Relaxed structures: P21/c Ba2Bi2O5(100) on Pnma GeSe(100)

2 cells of Ba2Bi2O5(100) on 5 of GeSe(100), with [001] along [011]; the film is strained by −1.9% and −3.7% in the plane and +2.6% along its normal. The learned potential PET-MAD placed the film on the substrate, for up to three pairs of terminations. DFT then relaxed up to 6 Å on each side of the interface, with the rest of the substrate held and the rest of the film rigid, and the same atoms of each slab alone.

The interface (24 Ba, 24 Bi, 50 Ge, 60 O and 50 Se atoms), relaxed in r2SCAN+rVV10:
208
Lattice="3.7854 4.5711 0 -11.3563 9.1422 0 0 0 64" pbc="T T F"
Ge -0.952 2.819 7.727
Ge -8.523 7.391 7.727
Ge -4.738 7.391 7.727
Ge -0.952 7.391 7.727
Ge -8.523 11.962 7.727
Se -2.842 4.536 7.939
Se 0.943 4.536 7.939
Se -10.413 9.107 7.939
Se -6.628 9.107 7.939
Se -2.842 9.107 7.939
Se -0.948 2.262 10.199
Se -4.734 6.833 10.199
Se -0.948 6.833 10.199
Se -8.519 11.404 10.199
Se -4.734 11.404 10.199
Ge -2.842 5.123 10.415
Ge 0.944 5.123 10.415
Ge -10.412 9.694 10.415
Ge -6.627 9.694 10.415
Ge -2.842 9.694 10.415
Ge -4.732 4.04 13.243
Ge -0.946 4.04 13.243
Ge 2.839 4.04 13.243
Ge -8.517 8.611 13.243
Ge -4.732 8.611 13.243
Se -2.839 2.337 13.511
Se 0.946 2.337 13.511
Se -6.625 6.908 13.511
Se -2.839 6.908 13.511
Se -6.625 11.479 13.511
Se -4.732 4.623 15.739
Se -0.946 4.623 15.739
Se 2.839 4.623 15.739
Se -8.517 9.194 15.739
Se -4.732 9.194 15.739
Ge 0.946 1.754 16.007
Ge -6.625 6.325 16.007
Ge -2.839 6.325 16.007
Ge 0.946 6.325 16.007
Ge -6.625 10.896 16.007
Ge -0.946 2.817 18.695
Ge -8.517 7.388 18.695
Ge -4.732 7.388 18.695
Ge -0.946 7.388 18.695
Ge -8.517 11.959 18.695
Se -2.839 4.519 18.963
Se 0.946 4.519 18.963
Se -10.41 9.091 18.963
Se -6.625 9.091 18.963
Se -2.839 9.091 18.963
Se -0.946 2.234 21.191
Se -4.732 6.805 21.191
Se -0.946 6.805 21.191
Se -8.517 11.376 21.191
Se -4.732 11.376 21.191
Ge -2.839 5.102 21.459
Ge 0.946 5.103 21.459
Ge -10.41 9.674 21.459
Ge -6.625 9.674 21.459
Ge -2.839 9.674 21.459
Ge -4.732 4.04 24.147
Ge -0.946 4.04 24.147
Ge 2.839 4.04 24.147
Ge -8.517 8.611 24.147
Ge -4.732 8.611 24.147
Se -2.839 2.337 24.415
Se 0.946 2.337 24.415
Se -6.625 6.908 24.415
Se -2.839 6.908 24.415
Se -6.625 11.479 24.415
Se -4.732 4.623 26.643
Se -0.946 4.623 26.643
Se 2.839 4.623 26.643
Se -8.517 9.194 26.643
Se -4.732 9.194 26.643
Ge 0.946 1.754 26.911
Ge -6.625 6.325 26.911
Ge -2.839 6.325 26.911
Ge 0.946 6.325 26.911
Ge -6.625 10.896 26.911
Ge -4.786 7.638 29.617
Ge -8.545 12.165 29.612
Ge -0.912 7.485 29.697
Se -6.626 9.257 29.749
Ge -0.787 3.02 29.802
Ge -8.47 7.593 29.787
Se -2.82 4.644 29.858
Se 1.018 4.709 29.905
Se -2.795 9.261 30.045
Se -10.421 9.25 30.077
Se -8.476 11.47 32.138
Ge -2.92 5.324 32.229
Se -0.922 6.822 32.185
Se -4.735 7.05 32.225
Se -0.876 2.643 32.404
Se -8.394 7.023 32.381
Ge -6.546 5.322 32.489
Ge -10.44 9.984 32.491
Ge -6.502 9.816 32.749
Ge 0.388 4.785 33.276
O -6.728 10.117 34.617
O -0.752 4.968 34.709
Bi -2.668 3.901 35.134
Bi -2.514 7.478 35.212
Bi -8.462 8.726 35.237
Bi -8.067 12.184 35.365
O -2.915 5.699 36.364
O -0.898 7.994 36.447
O -7.283 7.755 36.629
O -3.691 8.477 36.618
O -8.575 10.464 36.588
O -6.435 12.627 36.67
O -1.754 3.048 36.787
O 2.098 4.088 36.755
Ba -5.496 6.026 37.048
Ba -5.62 10.014 37.019
Ba 0.051 5.46 37.107
Ba 0.168 1.54 37.17
Ba -2.868 7.721 39.038
Ba -8.35 8.344 39.015
Ba -2.685 3.779 39.078
Ba -8.511 12.275 39.072
O -4.69 5.242 39.446
O 0.131 3.442 39.455
O 1.935 5.805 39.502
O -1.003 6.127 39.51
O -5.531 7.998 39.473
O -10.336 9.801 39.503
O -3.733 10.368 39.478
O -6.644 10.659 39.458
Bi -0.279 1.531 40.842
Bi 0.129 5.021 40.831
Bi -5.957 6.102 40.842
Bi -5.549 9.592 40.831
O -1.718 4.137 41.774
O 3.006 4.142 41.774
O -7.396 8.708 41.774
O -2.672 8.713 41.774
Bi -3.567 3.254 42.711
Bi -3.162 6.744 42.706
Bi -9.245 7.825 42.711
Bi -8.84 11.315 42.706
O -2.449 2.187 44.066
O 1.252 3.054 44.07
O -3.598 4.834 44.09
O -8.127 6.758 44.066
O -1.582 7.029 44.064
O -4.427 7.625 44.07
O -9.276 9.405 44.09
O -7.26 11.6 44.064
Ba -0.619 0.544 44.504
Ba -0.77 4.466 44.497
Ba -6.298 5.115 44.504
Ba -6.448 9.037 44.497
Ba -3.66 6.715 46.447
Ba 0.278 7.363 46.448
Ba -9.338 11.286 46.447
Ba -5.401 11.934 46.448
O -0.683 2.421 46.858
O 1.086 4.803 46.882
O -1.835 5.065 46.877
O -6.361 6.992 46.858
O -1.748 8.769 46.882
O -4.592 9.374 46.882
O -7.514 9.636 46.877
O -7.426 13.34 46.882
Bi -0.714 4.003 48.234
Bi 2.664 5.085 48.245
Bi -6.392 8.575 48.234
Bi -3.015 9.656 48.245
O -2.561 3.12 49.176
O 2.164 3.125 49.176
O -8.239 7.691 49.176
O -3.514 7.696 49.176
Bi -4.004 5.726 50.109
Bi -0.625 6.808 50.113
Bi -9.682 10.298 50.109
Bi -6.303 11.379 50.113
O 0.488 5.688 51.44
O -2.407 6.011 51.443
O -5.19 10.259 51.44
O -8.085 10.582 51.443
O 0.438 2.032 51.505
O -4.427 3.798 51.501
O -5.24 6.603 51.505
O -10.105 8.369 51.501
Ba -1.584 3.453 51.884
Ba -7.262 8.024 51.884
Ba 2.349 4.096 51.964
Ba -3.33 8.667 51.964
Ba -0.491 6.412 53.765
Ba -6.169 10.983 53.765
Ba -4.421 5.612 53.919
Ba -10.099 10.183 53.919
O -1.465 1.385 54.282
O -2.577 3.986 54.263
O -7.144 5.956 54.282
O -2.577 7.688 54.348
O -8.255 8.557 54.263
O -8.256 12.259 54.348
O 0.218 4.031 54.452
O -5.461 8.602 54.452
Bi -1.265 2.972 55.623
Bi -6.943 7.543 55.623
Bi 1.922 3.971 55.788
Bi -3.756 8.542 55.788
O 0.875 2.188 56.199
O -4.803 6.759 56.199

The strained slab of P21/c Ba2Bi2O5(100) alone (24 Ba, 24 Bi and 60 O atoms), relaxed in r2SCAN+rVV10:
108
Lattice="3.7854 4.5711 0 -11.3563 9.1422 0 0 0 34.56" pbc="T T F"
O -1.07 5.618 6.557
O -6.748 10.19 6.557
Bi -2.607 4.231 6.977
Bi -8.285 8.802 6.977
Bi -2.253 7.542 7.137
Bi -7.931 12.113 7.137
O -3.027 5.893 8.297
O -8.705 10.465 8.297
O -1.541 3.259 8.425
O -7.219 7.83 8.425
O 2.191 4.085 8.504
O -0.72 8.041 8.458
O -3.488 8.655 8.504
O -6.398 12.612 8.458
Ba 0.16 5.466 8.835
Ba -5.518 10.037 8.835
Ba 0.166 1.513 9.006
Ba -5.512 6.085 9.007
Ba -2.645 3.797 10.813
Ba -8.323 8.368 10.813
Ba -2.811 7.715 10.86
Ba -8.489 12.286 10.86
O 0.178 3.437 11.276
O -4.621 5.234 11.324
O 1.976 5.823 11.278
O -0.95 6.089 11.256
O -5.5 8.008 11.276
O -10.299 9.805 11.324
O -3.702 10.394 11.278
O -6.628 10.66 11.256
Bi -0.257 1.544 12.647
Bi 0.151 5.034 12.636
Bi -5.936 6.115 12.647
Bi -5.527 9.605 12.636
O -1.696 4.15 13.579
O 3.028 4.155 13.579
O -7.374 8.721 13.579
O -2.65 8.726 13.579
Bi -3.546 3.268 14.515
Bi -3.14 6.757 14.511
Bi -9.224 7.839 14.515
Bi -8.818 11.328 14.511
O -2.427 2.2 15.871
O 1.273 3.067 15.875
O -3.576 4.848 15.895
O -8.105 6.771 15.871
O -1.56 7.042 15.869
O -4.405 7.638 15.875
O -9.254 9.419 15.895
O -7.238 11.613 15.869
Ba -0.598 0.557 16.309
Ba -0.748 4.479 16.302
Ba -6.276 5.128 16.309
Ba -6.426 9.05 16.302
Ba -3.638 6.728 18.252
Ba 0.299 7.377 18.253
Ba -9.316 11.299 18.252
Ba -5.379 11.948 18.253
O -0.661 2.434 18.663
O 1.108 4.816 18.687
O -1.814 5.078 18.682
O -6.339 7.005 18.663
O -1.726 8.782 18.687
O -4.57 9.387 18.687
O -7.492 9.649 18.682
O -7.404 13.353 18.687
Bi -0.692 4.017 20.039
Bi 2.685 5.098 20.049
Bi -6.37 8.588 20.039
Bi -2.993 9.669 20.049
O -2.539 3.133 20.981
O 2.185 3.138 20.981
O -8.217 7.704 20.981
O -3.493 7.709 20.981
Bi -3.982 5.74 21.914
Bi -0.603 6.821 21.918
Bi -9.661 10.311 21.914
Bi -6.281 11.392 21.918
O 0.51 5.702 23.245
O -2.385 6.024 23.247
O -5.168 10.273 23.245
O -8.063 10.595 23.247
O 0.46 2.046 23.31
O -4.405 3.811 23.306
O -5.218 6.617 23.31
O -10.084 8.382 23.306
Ba -1.562 3.466 23.689
Ba -7.24 8.038 23.689
Ba 2.37 4.109 23.769
Ba -3.308 8.681 23.769
Ba -0.469 6.425 25.569
Ba -6.147 10.996 25.569
Ba -4.399 5.625 25.724
Ba -10.077 10.196 25.724
O -1.444 1.398 26.087
O -2.555 3.999 26.068
O -7.122 5.969 26.087
O -8.233 8.57 26.068
O -2.556 7.701 26.153
O -8.234 12.272 26.153
O 0.239 4.044 26.257
O -5.439 8.615 26.257
Bi -1.243 2.985 27.427
Bi -6.921 7.556 27.427
Bi 1.944 3.984 27.592
Bi -3.734 8.555 27.592
O 0.897 2.201 28.003
O -4.782 6.772 28.003
